Relaxed structures from a DFT study of the aqueous equilibrium [Ge(C3H3O4)(OH)3(H2O)] ⇌ [Ge(C3H2O4)(OH)3(H2O)]⁻ + H⁺; ligand, in any protonation state: malonate

They can include metastable forms and fragments. Learned potentials proposed many of the starting structures.

A dissolved species (3 C, 1 Ge, 6 H and 7 O atoms, singlet), relaxed in B3LYP-D4 in a continuum of water:
17
pbc="F F F"
Ge -0.354 -1.612 -1.502
O 1.335 0.227 2.229
C 1.084 1.361 1.869
O 1.7 2.437 2.352
C 0.029 1.729 0.848
C -0.568 0.504 0.2
O -1.67 0.055 0.467
O 0.23 -0.062 -0.698
H -0.759 2.3 1.359
H 0.485 2.378 0.086
O -0.458 -2.907 -0.313
O -1.795 -1.283 -2.47
O 0.955 -2.125 -2.553
H 2.352 2.17 3.029
H -1.127 -2.738 0.372
H -2.51 -0.882 -1.946
H 1.069 -1.553 -3.33

A dissolved species (3 C, 1 Ge, 4 H and 6 O atoms, singlet), relaxed in B3LYP-D4 in a continuum of water:
14
pbc="F F F"
Ge -0.844 -1.015 0.078
O 0.456 -0.548 1.243
C 1.287 0.491 1.076
O 2.179 0.68 1.873
C 1.033 1.432 -0.088
C 0.594 0.852 -1.42
O -0.302 -0.147 -1.408
O 0.984 1.296 -2.477
H 1.922 2.052 -0.245
H 0.212 2.101 0.236
O -2.418 -0.358 0.466
O -0.678 -2.746 -0.086
H -2.92 -0.901 1.1
H -1.505 -3.189 -0.347

A dissolved species (3 C, 1 Ge, 6 H and 7 O atoms, singlet), relaxed in B3LYP-D4 in a continuum of water:
17
pbc="F F F"
Ge 1.19 -1.053 -1.471
O -2.463 -0.056 0.932
C -2.034 1.038 1.243
O -2.812 2.053 1.613
C -0.568 1.411 1.287
C 0.308 0.337 0.691
O 0.208 0.246 -0.63
O 1.046 -0.385 1.34
H -0.425 2.357 0.742
H -0.288 1.575 2.338
O 0.669 -2.66 -0.957
O 2.919 -0.72 -1.336
O 0.667 -0.767 -3.124
H -3.748 1.773 1.608
H 0.948 -2.875 -0.05
H 3.276 -0.928 -0.455
H 1.108 -1.345 -3.77

A dissolved species (3 C, 1 Ge, 6 H and 7 O atoms, singlet), relaxed in B3LYP-D4 in a continuum of water:
17
pbc="F F F"
Ge 1.267 -1.125 -1.261
O -2.473 -0.005 0.856
C -2.106 1.13 1.089
O -2.943 2.134 1.345
C -0.661 1.577 1.147
C 0.284 0.472 0.74
O 0.281 0.243 -0.572
O 0.979 -0.154 1.518
H -0.534 2.448 0.486
H -0.44 1.892 2.177
O 0.483 -2.581 -0.639
O 2.995 -1 -0.92
O 1.011 -0.8 -2.974
H -3.864 1.809 1.325
H 1.02 -3.382 -0.764
H 3.209 -1.241 -0.001
H 1.492 -1.415 -3.553

A dissolved species (3 C, 1 Ge, 8 H and 8 O atoms, singlet), relaxed in B3LYP-D4 in a continuum of water:
20
pbc="F F F"
Ge -0.269 -1.173 1.404
O 1.928 2.281 -2.253
C 0.845 1.866 -2.889
O 0.618 2.219 -4.033
C -0.115 0.947 -2.15
C 0.282 0.481 -0.77
O -0.557 -0.377 -0.252
O 1.291 0.877 -0.186
H -1.084 1.468 -2.069
H -0.306 0.067 -2.784
O 0.936 -2.333 0.701
O 0.642 -0.451 2.757
O -1.667 -2.212 1.779
O -1.613 0.437 1.964
H 1.539 -0.824 2.785
H -1.823 0.465 2.913
H 1.944 1.875 -1.337
H 1.344 -2.892 1.38
H -2.47 0.411 1.504
H -1.465 -3.132 1.54

A dissolved species (3 C, 1 Ge, 8 H and 8 O atoms, singlet), relaxed in B3LYP-D4 in a continuum of water:
20
pbc="F F F"
Ge 0.215 -1.615 0.675
O 0.535 0.241 0.387
C 0.043 1.014 -0.538
O -0.717 0.645 -1.435
C 0.516 2.453 -0.419
C -0.102 3.344 -1.469
O 0.43 3.628 -2.525
O -1.311 3.787 -1.121
H 0.271 2.814 0.591
H 1.609 2.461 -0.531
O -0.04 -3.736 1.037
O -0.731 -1.993 -0.779
O -0.618 -1.259 2.209
O 1.966 -1.925 0.723
H 0.198 -4.065 1.922
H -0.894 -1.139 -1.245
H 2.174 -2.866 0.836
H -0.938 -4.065 0.859
H -0.924 -2.061 2.662
H -1.683 4.336 -1.838

A dissolved species (3 C, 1 Ge, 6 H and 7 O atoms, singlet), relaxed in B3LYP-D4 in a continuum of water:
17
pbc="F F F"
Ge -0.185 0.409 0.847
O 0.723 0.608 -0.732
C 0.908 -0.336 -1.653
O 1.599 -0.104 -2.626
C 0.195 -1.658 -1.463
C 0.248 -2.256 -0.066
O 0.105 -1.437 0.953
O 0.392 -3.458 0.102
H 0.573 -2.384 -2.19
H -0.873 -1.476 -1.684
O -1.946 0.248 0.811
O 0.743 0.682 2.325
O -0.439 2.49 0.564
H -2.405 1.091 0.66
H 0.79 1.618 2.578
H -0.781 2.996 1.323
H 0.352 2.966 0.252

A dissolved species (3 C, 1 Ge, 8 H and 8 O atoms, singlet), relaxed in B3LYP-D4 in a continuum of water:
20
pbc="F F F"
Ge 0.602 0.265 -0.521
O -1.017 -0.272 -1.324
C -2.195 -0.331 -0.75
O -3.182 -0.702 -1.374
C -2.313 0.117 0.696
C -1.207 -0.311 1.642
O 0.032 -0.273 1.213
O -1.462 -0.655 2.79
H -2.3 1.221 0.682
H -3.28 -0.203 1.099
O 1.155 -1.752 -0.575
O 1.552 0.281 -2.063
O 0.138 2.011 -0.377
O 2.361 0.57 0.519
H 1.296 -2.166 0.294
H 1.949 -1.934 -1.108
H 1.534 1.175 -2.438
H 0.772 2.507 0.161
H 3.163 0.299 0.037
H 2.402 0.152 1.399

A dissolved species (3 C, 1 Ge, 10 H and 9 O atoms, singlet), relaxed in B3LYP-D4 in a continuum of water:
23
pbc="F F F"
Ge 0.176 0.909 1.372
O 0.239 -2.881 -3.065
C -0.05 -1.889 -2.23
O 0.315 -0.741 -2.424
C -0.88 -2.362 -1.058
C -1.186 -1.227 -0.102
O -0.142 -0.812 0.557
O -2.317 -0.745 -0.012
H -0.315 -3.153 -0.54
H -1.807 -2.807 -1.447
O -1.521 1.521 1.33
O 0.6 2.951 1.693
O 1.968 0.757 1.122
O 0.191 1.571 -0.83
O 0.194 0.442 3.124
H 0.763 -2.543 -3.818
H -2.069 0.839 0.887
H 1.453 3.111 2.132
H -0.073 3.426 2.21
H 2.187 0.558 0.2
H 0.927 2.163 -1.052
H 0.279 0.795 -1.43
H 1.069 0.116 3.381

A dissolved species with 12 outer waters (3 C, 1 Ge, 30 H and 19 O atoms, singlet), relaxed in B3LYP-D4 in a continuum of water:
53
pbc="F F F"
Ge 1.871 0.181 -2.409
O -1.308 1.024 0.667
C -1.508 2.043 0.01
O -2.69 2.428 -0.393
C -0.372 2.975 -0.382
C 0.854 2.145 -0.681
O 0.804 1.581 -1.878
O 1.767 1.973 0.112
H -0.659 3.582 -1.25
H -0.17 3.633 0.476
O 1.42 -1.196 -1.394
O 3.58 0.607 -2.357
O 1.273 -0.011 -4.037
H -3.432 1.767 -0.07
H 1.759 -1.098 -0.458
H 4.063 0.233 -1.557
H 1.886 -0.527 -4.638
O -4.512 0.828 0.361
H -4.652 0.974 1.332
H -4.123 -0.078 0.284
O 1.325 -1.274 3.382
H 1.931 -1.161 4.13
H 0.716 -0.488 3.42
O -0.322 0.881 3.303
H -1.178 0.594 3.697
H -0.528 0.986 2.352
O 2.95 -1.342 -5.636
H 2.83 -1.095 -6.566
H 3.801 -0.916 -5.359
O 2.451 -0.623 1.012
H 2.086 -0.913 1.889
H 2.22 0.322 0.926
O 4.844 -0.455 -0.274
H 4.08 -0.583 0.339
H 5.426 0.179 0.173
O 5.1 -0.038 -4.582
H 4.615 0.205 -3.758
H 5.818 -0.619 -4.289
O -1.34 -1.539 -1.706
H -0.382 -1.458 -1.499
H -1.397 -2.28 -2.328
O -2.448 -2.312 2.662
H -2.941 -3.1 2.935
H -2.77 -2.109 1.749
O -4.814 1.317 3.028
H -5.652 0.987 3.385
H -4.113 0.797 3.495
O -3.325 -1.658 0.141
H -2.576 -1.631 -0.511
H -3.934 -2.332 -0.196
O -2.767 -0.102 4.169
H -2.695 -0.963 3.674
H -2.86 -0.341 5.104

A dissolved species with 12 outer waters (3 C, 1 Ge, 30 H and 19 O atoms, singlet), relaxed in B3LYP-D4 in a continuum of water:
53
pbc="F F F"
Ge -0.34 -0.75 0.457
O 1.243 -0.571 -0.474
C 1.807 -1.44 -1.288
O 2.877 -1.172 -1.818
C 1.066 -2.729 -1.56
C 0.512 -3.416 -0.322
O -0.028 -2.653 0.598
O 0.568 -4.632 -0.196
H 1.707 -3.419 -2.117
H 0.2 -2.471 -2.196
O -1.9 -1.072 -0.304
O -0.265 -0.546 2.217
O -0.437 1.192 0.075
H -2.467 -0.287 -0.522
H 0.538 -0.026 2.495
H -1.201 1.68 0.512
H 0.442 1.705 0.298
O -2.497 0.662 3.299
H -2.277 1.016 4.174
H -1.68 0.198 2.992
O -0.366 1.341 -2.804
H -0.408 1.299 -1.829
H -1.265 1.645 -3.073
O 3.403 1.651 -1.397
H 2.907 2.055 -2.15
H 3.288 0.686 -1.518
O 1.87 2.736 -3.428
H 1.71 3.679 -3.278
H 1.005 2.291 -3.229
O -3.609 0.965 -0.872
H -4.524 0.682 -0.724
H -3.388 1.566 -0.12
O 3.412 -1.511 2.151
H 4.242 -1.705 2.612
H 2.774 -2.202 2.459
O -2.528 2.333 1.208
H -2.51 3.277 1.423
H -2.586 1.834 2.069
O 1.481 -3.308 2.932
H 1.084 -3.009 3.764
H 0.812 -3.101 2.248
O -2.992 2.05 -3.328
H -3.3 1.723 -2.448
H -3.16 3.004 -3.315
O 2.053 0.711 2.806
H 2.249 1.003 3.709
H 2.653 -0.064 2.625
O 1.733 2.373 0.645
H 1.984 1.858 1.448
H 2.38 2.107 -0.061
O -2.575 -3.431 -1.588
H -3.357 -3.218 -2.118
H -2.343 -2.589 -1.137

A dissolved species with 12 outer waters (3 C, 1 Ge, 32 H and 20 O atoms, singlet), relaxed in B3LYP-D4 in a continuum of water:
56
pbc="F F F"
Ge 1.38 1.359 -0.768
O -1.698 1.37 1.555
C -1.763 2.417 2.205
O -2.784 2.726 2.958
C -0.669 3.465 2.21
C 0.601 2.954 1.56
O 0.505 2.768 0.279
O 1.616 2.717 2.224
H -1.051 4.332 1.647
H -0.484 3.785 3.243
O 0.01 0.265 -0.365
O 2.848 1.297 0.253
O 1.235 2.48 -2.158
H -3.533 2.019 2.919
H -0.624 0.715 0.238
H 2.678 1.85 1.052
H 1.654 2.125 -2.959
O 2.168 -0.001 -1.924
H 2.503 -0.861 -1.494
H 1.594 -0.319 -2.706
O 0.675 -3.595 -0.421
H 0.59 -4.532 -0.19
H 0.547 -3.08 0.418
O 0.803 -1.082 -3.834
H 1.456 -1.814 -3.942
H 0.088 -1.453 -3.265
O 0.505 -1.747 1.528
H 0.4 -1.043 0.85
H -0.308 -1.656 2.079
O -0.973 -1.858 -1.821
H -0.445 -2.59 -1.429
H -0.659 -1.064 -1.326
O 3.279 -1.174 1.527
H 3.19 -0.284 1.118
H 2.354 -1.413 1.751
O 2.939 -2.85 -3.81
H 3.16 -2.734 -2.865
H 2.808 -3.805 -3.919
O -3.34 -2.301 -0.454
H -2.501 -2.169 -0.962
H -3.092 -2.872 0.289
O -4.686 0.982 2.872
H -4.61 0.602 1.957
H -5.554 1.413 2.906
O -4.031 0.24 0.354
H -3.813 -0.69 0.1
H -3.171 0.635 0.595
O -1.889 -1.194 2.823
H -2.607 -1.708 2.422
H -1.971 -0.307 2.42
O 3.021 -2.269 -0.976
H 3.288 -1.991 -0.064
H 2.222 -2.831 -0.828
O 1.971 5.125 -1.622
H 1.728 4.199 -1.844
H 2.442 5.449 -2.404

A dissolved species (3 C, 1 Ge, 5 H and 7 O atoms, charge -1, singlet), relaxed in B3LYP-D4 in a continuum of water:
16
pbc="F F F"
Ge -1.153 0.178 0.372
O 1.516 -2.276 -1.536
C 1.031 -1.331 -0.912
O -0.195 -1.335 -0.487
C 1.862 -0.089 -0.624
C 1.683 0.476 0.769
O 0.452 0.633 1.215
O 2.638 0.807 1.458
H 1.529 0.689 -1.334
H 2.922 -0.292 -0.808
O -1.915 1.561 1.309
O -2.231 -1.068 1.087
O -1.408 0.814 -1.293
H -2.882 1.507 1.269
H -2.002 -1.951 0.757
H -1.848 1.679 -1.243

A dissolved species (3 C, 1 Ge, 5 H and 7 O atoms, charge -1, singlet), relaxed in B3LYP-D4 in a continuum of water:
16
pbc="F F F"
Ge 0.888 0.783 0.275
O 0.534 -0.962 1.104
C -0.486 -1.733 0.88
O -0.701 -2.747 1.546
C -1.436 -1.333 -0.24
C -0.759 -0.802 -1.485
O 0.191 0.1 -1.33
O -1.093 -1.165 -2.605
H -2.086 -2.174 -0.501
H -2.068 -0.518 0.156
O 1.347 2.348 -0.583
O 2.59 0.442 0.732
O -0.314 1.466 1.429
H 3.156 1.166 0.42
H 0.61 2.704 -1.102
H -0.373 2.427 1.305

A dissolved species (3 C, 1 Ge, 5 H and 7 O atoms, charge -1, singlet), relaxed in B3LYP-D4 in a continuum of water:
16
pbc="F F F"
Ge -0.091 -0.232 -1.164
O -1.038 1.133 -0.112
C -0.784 1.476 1.114
O -1.343 2.428 1.658
C 0.257 0.66 1.867
C 0.162 -0.834 1.645
O 0.046 -1.259 0.402
O 0.218 -1.631 2.572
H 1.246 0.98 1.49
H 0.209 0.881 2.938
O -1.651 -0.381 -2.043
O 0.84 -1.517 -2.103
O 1.118 1.048 -1.525
H 0.513 -2.41 -1.919
H -1.546 -1.016 -2.77
H 1.843 0.673 -2.05

A dissolved species (3 C, 1 Ge, 5 H and 7 O atoms, charge -1, singlet), relaxed in B3LYP-D4 in a continuum of water:
16
pbc="F F F"
Ge 0.991 -0.002 -0.583
O 0.571 -0.445 1.183
C -0.612 -0.43 1.767
O -0.733 -0.787 2.93
C -1.788 0.076 0.96
C -1.893 -0.506 -0.442
O -0.791 -0.646 -1.113
O -2.99 -0.816 -0.908
H -1.654 1.167 0.841
H -2.718 -0.096 1.511
O 0.47 1.604 -1.212
O 1.573 -1.307 -1.678
O 2.641 0.508 0.07
H 1.163 2.261 -1.041
H 2.541 -1.361 -1.633
H 3.23 0.781 -0.651

A dissolved species (3 C, 1 Ge, 7 H and 8 O atoms, charge -1, singlet), relaxed in B3LYP-D4 in a continuum of water:
19
pbc="F F F"
Ge 0.597 0.636 0.531
O -0.631 -0.797 0.997
C -0.989 -1.813 0.267
O -1.748 -2.681 0.702
C -0.42 -1.926 -1.135
C -0.342 -0.634 -1.929
O 0.069 0.441 -1.323
O -0.636 -0.622 -3.125
H -0.981 -2.675 -1.703
H 0.618 -2.287 -1.023
O 1.998 -0.543 0.479
O 0.572 1.141 2.294
O 1.434 2.172 -0.02
O -1.359 1.791 0.454
H 2.786 -0.092 0.142
H 0.132 0.466 2.833
H 1.721 2.673 0.758
H -1.444 2.302 -0.368
H -1.376 2.448 1.169

A dissolved species (3 C, 1 Ge, 7 H and 8 O atoms, charge -1, singlet), relaxed in B3LYP-D4 in a continuum of water:
19
pbc="F F F"
Ge -0.087 -0.098 0.885
O 0.947 1.346 0.136
C 1.074 1.67 -1.118
O 1.775 2.621 -1.468
C 0.305 0.868 -2.155
C 0.287 -0.642 -1.974
O 0.41 -1.379 -2.956
O 0.113 -1.123 -0.781
H -0.745 1.203 -2.092
H 0.679 1.112 -3.155
O -1.721 0.443 0.243
O 1.376 -1 1.536
O -1.177 -1.877 1.521
O -0.365 0.75 2.493
H 1.768 -1.546 0.838
H -0.783 -2.29 2.308
H -2.132 1.033 0.892
H -2.101 -1.68 1.753
H 0.379 0.588 3.091

A dissolved species with 12 outer waters (3 C, 1 Ge, 29 H and 19 O atoms, charge -1, singlet), relaxed in B3LYP-D4 in a continuum of water:
52
pbc="F F F"
Ge 0.015 1.039 -1.022
O -0.582 0.37 0.609
C -1.803 0.158 1.036
O -1.989 -0.274 2.17
C -2.952 0.514 0.122
C -2.752 0.118 -1.329
O -1.591 0.333 -1.864
O -3.678 -0.377 -1.977
H -3.043 1.615 0.144
H -3.881 0.084 0.509
O -0.447 2.668 -1.586
O 0.893 -0.093 -2.115
O 1.532 1.532 -0.05
H 0.298 3.299 -1.438
H 1.842 -0.089 -1.913
H 2.04 2.218 -0.519
O 0.168 -2.182 -3.639
H 0.368 -1.988 -4.567
H 0.398 -1.36 -3.133
O -3.63 -3.345 1.675
H -3.903 -4.246 1.451
H -2.941 -3.115 1.001
O 1.073 1.675 4.488
H 0.89 0.756 4.157
H 1.99 1.652 4.799
O 2.326 -0.685 1.283
H 3.278 -0.74 1.445
H 2.174 0.163 0.793
O 0.517 -0.772 3.421
H -0.356 -0.626 2.994
H 1.159 -0.776 2.675
O 1.857 4.16 -1.201
H 1.906 4.673 -0.355
H 2.153 4.763 -1.898
O -2.419 -2.81 -2.887
H -2.906 -1.967 -2.817
H -1.534 -2.562 -3.243
O 0.692 3.065 2.121
H 0.982 2.454 1.405
H 0.878 2.595 2.968
O -1.772 -2.587 -0.149
H -1.94 -2.745 -1.103
H -0.799 -2.678 -0.012
O 1.869 5.329 1.272
H 1.477 4.522 1.703
H 2.764 5.402 1.636
O 0.926 -2.906 0.295
H 1.31 -3.211 -0.559
H 1.449 -2.12 0.567
O 1.765 -3.882 -2.173
H 2.691 -3.712 -2.401
H 1.242 -3.314 -2.789

A dissolved species with 12 outer waters (3 C, 1 Ge, 31 H and 20 O atoms, charge -1, singlet), relaxed in B3LYP-D4 in a continuum of water:
55
pbc="F F F"
Ge -0.19 -0.042 -0.094
O -1.332 -1.61 0.074
C -1.45 -2.606 -0.738
O -2.095 -3.616 -0.424
C -0.759 -2.54 -2.086
C -0.665 -1.177 -2.745
O -0.457 -0.129 -2.015
O -0.754 -1.089 -3.977
H -1.224 -3.252 -2.776
H 0.28 -2.874 -1.916
O 1.301 -1.136 -0.18
O -0.301 0.134 1.745
O 0.716 1.551 -0.359
O -1.993 0.963 -0.19
H 2.096 -0.623 0.061
H -0.383 -0.742 2.195
H 0.595 2.181 0.388
H -2.115 1.565 -0.988
H -2.149 1.511 0.616
O -1.911 2.164 2.269
H -2.585 2.091 2.961
H -1.355 1.34 2.32
O -2.325 2.519 -2.301
H -2.8 3.335 -2.083
H -1.394 2.798 -2.491
O 1.322 -3.406 1.22
H 2.238 -3.574 1.484
H 1.353 -2.572 0.672
O 3.291 0.897 0.579
H 2.992 0.901 1.515
H 2.525 1.295 0.113
O 1.892 1.031 3.022
H 1.1 0.716 2.512
H 1.881 0.438 3.804
O 0.603 3.365 1.823
H 1.141 2.796 2.406
H -0.317 3.166 2.091
O -0.305 -2.279 3.098
H 0.323 -2.746 2.491
H -1.169 -2.726 2.94
O 0.344 2.9 -2.623
H 0.781 3.762 -2.559
H 0.548 2.413 -1.772
O 1.366 -1.002 4.934
H 0.698 -1.47 4.384
H 0.884 -0.721 5.726
O -2.622 -3.629 2.325
H -2.493 -3.609 1.346
H -3.441 -3.133 2.476
O 0.299 1.318 -4.918
H -0.118 0.488 -4.592
H 0.349 1.896 -4.124
O 2.86 0.7 -5.683
H 2.987 1.134 -6.539
H 1.935 0.933 -5.419
